Relaxed structures from a DFT study of pyridine adsorbed on bare Cu(100)

They can include metastable forms and reference structures, such as a clean host or a free molecule. Learned potentials proposed many of the starting structures, and made any amorphous part.

A slab (C5Cu64H5N), relaxed in r2SCAN+rVV10 with the first 32 atoms held:
75
Lattice="10.07 0 0 0 10.07 0 0 0 26" pbc="T T F"
Cu 1.259 1.259 5
Cu 3.776 1.259 5
Cu 6.294 1.259 5
Cu 8.811 1.259 5
Cu 1.259 3.776 5
Cu 3.776 3.776 5
Cu 6.294 3.776 5
Cu 8.811 3.776 5
Cu 1.259 6.294 5
Cu 3.776 6.294 5
Cu 6.294 6.294 5
Cu 8.811 6.294 5
Cu 1.259 8.811 5
Cu 3.776 8.811 5
Cu 6.294 8.811 5
Cu 8.811 8.811 5
Cu 0 0 6.78
Cu 2.518 0 6.78
Cu 5.035 0 6.78
Cu 7.553 0 6.78
Cu 0 2.518 6.78
Cu 2.518 2.518 6.78
Cu 5.035 2.518 6.78
Cu 7.553 2.518 6.78
Cu 0 5.035 6.78
Cu 2.518 5.035 6.78
Cu 5.035 5.035 6.78
Cu 7.553 5.035 6.78
Cu 0 7.553 6.78
Cu 2.518 7.553 6.78
Cu 5.035 7.553 6.78
Cu 7.553 7.553 6.78
Cu 1.245 1.265 8.549
Cu 3.776 1.26 8.55
Cu 6.308 1.255 8.551
Cu 8.812 1.258 8.573
Cu 1.276 3.792 8.574
Cu 3.791 3.809 8.606
Cu 6.287 3.785 8.585
Cu 8.813 3.764 8.551
Cu 1.287 6.304 8.594
Cu 3.768 6.287 8.633
Cu 6.265 6.279 8.595
Cu 8.815 6.297 8.553
Cu 1.265 8.808 8.578
Cu 3.767 8.785 8.586
Cu 6.28 8.794 8.576
Cu 8.806 8.825 8.554
Cu 0.002 0.002 10.302
Cu 2.51 0.048 10.282
Cu 5.037 0.009 10.277
Cu 0.007 2.525 10.299
Cu 2.516 2.499 10.278
Cu 5.042 2.465 10.284
Cu 7.555 2.518 10.303
Cu 7.607 5.035 10.291
Cu 10.05 5.029 10.278
Cu 7.563 7.552 10.282
Cu 10.034 7.566 10.285
Cu 7.547 10.065 10.303
Cu 2.468 5.003 10.411
Cu 2.46 7.634 10.432
Cu 5.045 7.574 10.381
Cu 5.135 4.961 10.456
N 4.633 5.415 12.361
C 4.813 6.768 12.438
C 3.35 4.949 12.457
C 2.228 5.784 12.549
C 3.745 7.681 12.543
H 3.255 3.877 12.602
H 5.836 7.092 12.612
C 2.413 7.2 12.55
H 3.951 8.725 12.748
H 1.259 5.362 12.788
H 1.601 7.849 12.853

A slab (C5Cu64H5N), relaxed in r2SCAN+rVV10 with the first 32 atoms held:
75
Lattice="10.07 0 0 0 10.07 0 0 0 26" pbc="T T F"
Cu 1.259 1.259 5
Cu 3.776 1.259 5
Cu 6.294 1.259 5
Cu 8.811 1.259 5
Cu 1.259 3.776 5
Cu 3.776 3.776 5
Cu 6.294 3.776 5
Cu 8.811 3.776 5
Cu 1.259 6.294 5
Cu 3.776 6.294 5
Cu 6.294 6.294 5
Cu 8.811 6.294 5
Cu 1.259 8.811 5
Cu 3.776 8.811 5
Cu 6.294 8.811 5
Cu 8.811 8.811 5
Cu 0 0 6.78
Cu 2.518 0 6.78
Cu 5.035 0 6.78
Cu 7.553 0 6.78
Cu 0 2.518 6.78
Cu 2.518 2.518 6.78
Cu 5.035 2.518 6.78
Cu 7.553 2.518 6.78
Cu 0 5.035 6.78
Cu 2.518 5.035 6.78
Cu 5.035 5.035 6.78
Cu 7.553 5.035 6.78
Cu 0 7.553 6.78
Cu 2.518 7.553 6.78
Cu 5.035 7.553 6.78
Cu 7.553 7.553 6.78
Cu 1.275 1.275 8.6
Cu 3.757 1.278 8.6
Cu 6.293 1.256 8.565
Cu 8.812 1.252 8.567
Cu 1.278 3.758 8.6
Cu 3.761 3.761 8.6
Cu 6.293 3.783 8.567
Cu 8.812 3.78 8.565
Cu 1.256 6.293 8.566
Cu 3.783 6.294 8.568
Cu 6.298 6.298 8.573
Cu 8.807 6.299 8.57
Cu 1.253 8.813 8.568
Cu 3.779 8.813 8.566
Cu 6.298 8.807 8.571
Cu 8.808 8.808 8.574
Cu 7.55 0.003 10.312
Cu 5.076 2.521 10.296
Cu 7.553 2.518 10.307
Cu 10.029 2.515 10.296
Cu 5.041 5.04 10.304
Cu 7.556 5.032 10.312
Cu 10.068 5.038 10.293
Cu 2.521 5.075 10.298
Cu 0.003 7.55 10.312
Cu 2.518 7.553 10.308
Cu 5.032 7.556 10.312
Cu 7.553 7.553 10.318
Cu 2.516 10.032 10.3
Cu 5.038 10.069 10.294
Cu 10.066 10.066 10.305
Cu 2.517 2.518 10.483
N 2.519 2.536 12.522
H 4.057 1.166 12.629
H 0.982 3.908 12.605
C 3.382 1.782 13.219
C 1.664 3.312 13.206
C 3.423 1.776 14.603
C 1.641 3.363 14.589
H 4.141 1.146 15.111
H 0.929 4.01 15.085
C 2.537 2.581 15.305
H 2.544 2.599 16.388

A slab (C5Cu64H5N), relaxed in r2SCAN+rVV10 with the first 32 atoms held:
75
Lattice="10.07 0 0 0 10.07 0 0 0 26" pbc="T T F"
Cu 1.259 1.259 5
Cu 3.776 1.259 5
Cu 6.294 1.259 5
Cu 8.811 1.259 5
Cu 1.259 3.776 5
Cu 3.776 3.776 5
Cu 6.294 3.776 5
Cu 8.811 3.776 5
Cu 1.259 6.294 5
Cu 3.776 6.294 5
Cu 6.294 6.294 5
Cu 8.811 6.294 5
Cu 1.259 8.811 5
Cu 3.776 8.811 5
Cu 6.294 8.811 5
Cu 8.811 8.811 5
Cu 0 0 6.78
Cu 2.518 0 6.78
Cu 5.035 0 6.78
Cu 7.553 0 6.78
Cu 0 2.518 6.78
Cu 2.518 2.518 6.78
Cu 5.035 2.518 6.78
Cu 7.553 2.518 6.78
Cu 0 5.035 6.78
Cu 2.518 5.035 6.78
Cu 5.035 5.035 6.78
Cu 7.553 5.035 6.78
Cu 0 7.553 6.78
Cu 2.518 7.553 6.78
Cu 5.035 7.553 6.78
Cu 7.553 7.553 6.78
Cu 1.255 1.255 8.573
Cu 3.77 1.26 8.567
Cu 6.297 1.26 8.565
Cu 8.816 1.254 8.57
Cu 1.26 3.77 8.568
Cu 3.792 3.792 8.601
Cu 6.275 3.795 8.6
Cu 8.811 3.773 8.565
Cu 1.26 6.297 8.566
Cu 3.795 6.275 8.601
Cu 6.278 6.278 8.6
Cu 8.811 6.301 8.567
Cu 1.254 8.816 8.57
Cu 3.773 8.811 8.566
Cu 6.301 8.811 8.567
Cu 8.816 8.816 8.573
Cu 0 0 10.318
Cu 5.035 0 10.307
Cu 7.55 0.003 10.311
Cu 2.514 2.513 10.305
Cu 5.033 2.478 10.298
Cu 7.555 2.515 10.292
Cu 10.067 2.521 10.311
Cu 0 5.035 10.307
Cu 2.478 5.033 10.299
Cu 7.593 5.038 10.296
Cu 0.003 7.55 10.311
Cu 2.516 7.555 10.294
Cu 5.038 7.593 10.296
Cu 7.558 7.558 10.304
Cu 2.521 10.067 10.311
Cu 5.032 5.032 10.485
N 5.081 5.066 12.524
H 6.523 3.594 12.607
H 3.645 6.542 12.633
C 5.921 4.273 13.206
C 4.314 5.919 13.22
C 6.031 4.307 14.585
C 4.364 6.014 14.601
H 6.729 3.645 15.08
H 3.723 6.723 15.108
C 5.24 5.195 15.3
H 5.304 5.248 16.38

A slab (C5Cu64H5N), relaxed in r2SCAN+rVV10 with the first 32 atoms held:
75
Lattice="10.07 0 0 0 10.07 0 0 0 26" pbc="T T F"
Cu 1.259 1.259 5
Cu 3.776 1.259 5
Cu 6.294 1.259 5
Cu 8.811 1.259 5
Cu 1.259 3.776 5
Cu 3.776 3.776 5
Cu 6.294 3.776 5
Cu 8.811 3.776 5
Cu 1.259 6.294 5
Cu 3.776 6.294 5
Cu 6.294 6.294 5
Cu 8.811 6.294 5
Cu 1.259 8.811 5
Cu 3.776 8.811 5
Cu 6.294 8.811 5
Cu 8.811 8.811 5
Cu 0 0 6.78
Cu 2.518 0 6.78
Cu 5.035 0 6.78
Cu 7.553 0 6.78
Cu 0 2.518 6.78
Cu 2.518 2.518 6.78
Cu 5.035 2.518 6.78
Cu 7.553 2.518 6.78
Cu 0 5.035 6.78
Cu 2.518 5.035 6.78
Cu 5.035 5.035 6.78
Cu 7.553 5.035 6.78
Cu 0 7.553 6.78
Cu 2.518 7.553 6.78
Cu 5.035 7.553 6.78
Cu 7.553 7.553 6.78
Cu 1.255 1.254 8.571
Cu 3.774 1.261 8.567
Cu 6.299 1.261 8.568
Cu 8.815 1.255 8.573
Cu 1.26 3.773 8.565
Cu 3.796 3.796 8.601
Cu 6.278 3.792 8.601
Cu 8.811 3.769 8.566
Cu 1.26 6.301 8.566
Cu 3.793 6.279 8.6
Cu 6.275 6.276 8.6
Cu 8.811 6.297 8.564
Cu 1.255 8.816 8.573
Cu 3.77 8.811 8.568
Cu 6.296 8.811 8.566
Cu 8.816 8.817 8.57
Cu 0 0 10.318
Cu 2.52 0.003 10.312
Cu 5.035 0.001 10.308
Cu 0.003 2.521 10.311
Cu 2.516 2.516 10.295
Cu 5.037 2.481 10.302
Cu 7.557 2.514 10.305
Cu 0.001 5.035 10.307
Cu 2.477 5.038 10.294
Cu 7.595 5.032 10.294
Cu 10.067 7.55 10.311
Cu 2.512 7.558 10.304
Cu 5.032 7.593 10.299
Cu 7.556 7.555 10.292
Cu 7.55 10.068 10.311
Cu 5.038 5.034 10.485
N 5.031 5.079 12.525
H 3.433 3.78 12.641
H 6.627 6.383 12.601
C 4.125 4.381 13.226
C 5.909 5.833 13.204
C 4.061 4.414 14.609
C 5.912 5.919 14.585
H 3.306 3.831 15.12
H 6.644 6.546 15.077
C 4.97 5.198 15.305
H 4.944 5.246 16.387

A slab (C5Cu64H5N), relaxed in rev-vdW-DF2 with the first 32 atoms held:
75
Lattice="10.204 0 0 0 10.204 0 0 0 26.3458" pbc="T T F"
Cu 1.276 1.276 5.066
Cu 3.826 1.276 5.066
Cu 6.378 1.276 5.066
Cu 8.928 1.276 5.066
Cu 1.276 3.826 5.066
Cu 3.826 3.826 5.066
Cu 6.378 3.826 5.066
Cu 8.928 3.826 5.066
Cu 1.276 6.378 5.066
Cu 3.826 6.378 5.066
Cu 6.378 6.378 5.066
Cu 8.928 6.378 5.066
Cu 1.276 8.928 5.066
Cu 3.826 8.928 5.066
Cu 6.378 8.928 5.066
Cu 8.928 8.928 5.066
Cu 0 0 6.87
Cu 2.551 0 6.87
Cu 5.102 0 6.87
Cu 7.653 0 6.87
Cu 0 2.551 6.87
Cu 2.551 2.551 6.87
Cu 5.102 2.551 6.87
Cu 7.653 2.551 6.87
Cu 0 5.102 6.87
Cu 2.551 5.102 6.87
Cu 5.102 5.102 6.87
Cu 7.653 5.102 6.87
Cu 0 7.653 6.87
Cu 2.551 7.653 6.87
Cu 5.102 7.653 6.87
Cu 7.653 7.653 6.87
Cu 1.261 1.282 8.66
Cu 3.825 1.275 8.66
Cu 6.392 1.271 8.661
Cu 8.929 1.275 8.683
Cu 1.294 3.842 8.684
Cu 6.372 3.833 8.696
Cu 8.932 3.813 8.661
Cu 3.844 3.857 8.715
Cu 1.302 6.389 8.7
Cu 3.823 6.372 8.742
Cu 6.35 6.36 8.707
Cu 8.931 6.381 8.662
Cu 1.278 8.928 8.686
Cu 3.815 8.903 8.696
Cu 6.364 8.912 8.684
Cu 8.922 8.943 8.663
Cu 0.001 0.002 10.438
Cu 2.542 0.046 10.417
Cu 5.104 0.006 10.412
Cu 2.55 2.538 10.412
Cu 5.108 2.493 10.421
Cu 0.006 2.558 10.435
Cu 7.655 2.551 10.438
Cu 7.712 5.1 10.424
Cu 10.191 5.098 10.41
Cu 7.662 7.653 10.414
Cu 10.164 7.666 10.417
Cu 7.647 10.199 10.438
Cu 2.514 5.085 10.524
Cu 5.111 7.674 10.502
Cu 5.208 5.014 10.59
Cu 2.485 7.73 10.55
N 4.698 5.495 12.507
C 3.395 5.08 12.619
C 4.94 6.841 12.613
H 3.255 4.003 12.748
C 2.312 5.967 12.737
C 2.559 7.373 12.742
C 3.914 7.797 12.743
H 5.988 7.12 12.761
H 4.167 8.84 12.941
H 1.314 5.583 12.955
H 1.767 8.064 13.03

A slab (C5Cu64H5N), relaxed in vdW-DF2 with the first 32 atoms held:
75
Lattice="10.6168 0 0 0 10.6168 0 0 0 27.4118" pbc="T T F"
Cu 1.327 1.327 5.271
Cu 3.981 1.327 5.271
Cu 6.636 1.327 5.271
Cu 9.289 1.327 5.271
Cu 1.327 3.981 5.271
Cu 3.981 3.981 5.271
Cu 6.636 3.981 5.271
Cu 9.289 3.981 5.271
Cu 1.327 6.636 5.271
Cu 3.981 6.636 5.271
Cu 6.636 6.636 5.271
Cu 9.289 6.636 5.271
Cu 1.327 9.289 5.271
Cu 3.981 9.289 5.271
Cu 6.636 9.289 5.271
Cu 9.289 9.289 5.271
Cu 0 0 7.148
Cu 2.655 0 7.148
Cu 5.308 0 7.148
Cu 7.963 0 7.148
Cu 0 2.655 7.148
Cu 2.655 2.655 7.148
Cu 5.308 2.655 7.148
Cu 7.963 2.655 7.148
Cu 0 5.308 7.148
Cu 2.655 5.308 7.148
Cu 5.308 5.308 7.148
Cu 7.963 5.308 7.148
Cu 0 7.963 7.148
Cu 2.655 7.963 7.148
Cu 5.308 7.963 7.148
Cu 7.963 7.963 7.148
Cu 1.322 1.322 9.028
Cu 3.976 1.327 9.018
Cu 6.645 1.327 9.02
Cu 9.295 1.323 9.031
Cu 1.327 3.975 9.018
Cu 9.291 3.972 9.02
Cu 1.327 6.646 9.019
Cu 9.29 6.642 9.018
Cu 1.323 9.295 9.031
Cu 3.972 9.29 9.02
Cu 6.642 9.29 9.018
Cu 9.295 9.295 9.028
Cu 4.007 4.007 9.07
Cu 6.613 4.004 9.069
Cu 4.004 6.613 9.069
Cu 6.61 6.61 9.069
Cu 5.313 2.599 10.829
Cu 7.968 2.65 10.847
Cu 2.652 2.652 10.836
Cu 2.598 5.313 10.828
Cu 8.019 5.304 10.827
Cu 2.65 7.967 10.848
Cu 5.305 8.019 10.829
Cu 7.965 7.965 10.836
Cu 0 0 10.863
Cu 2.656 0.003 10.855
Cu 5.309 0 10.851
Cu 0.003 2.656 10.855
Cu 0 5.309 10.851
Cu 10.614 7.961 10.855
Cu 7.961 10.614 10.855
Cu 5.309 5.309 11.064
N 5.311 5.311 13.217
H 3.825 3.868 13.332
H 6.796 6.754 13.327
C 4.479 4.504 13.917
C 6.143 6.12 13.914
C 4.449 4.478 15.31
C 6.172 6.151 15.308
H 3.762 3.812 15.816
H 6.858 6.818 15.811
C 5.31 5.316 16.023
H 5.31 5.318 17.105
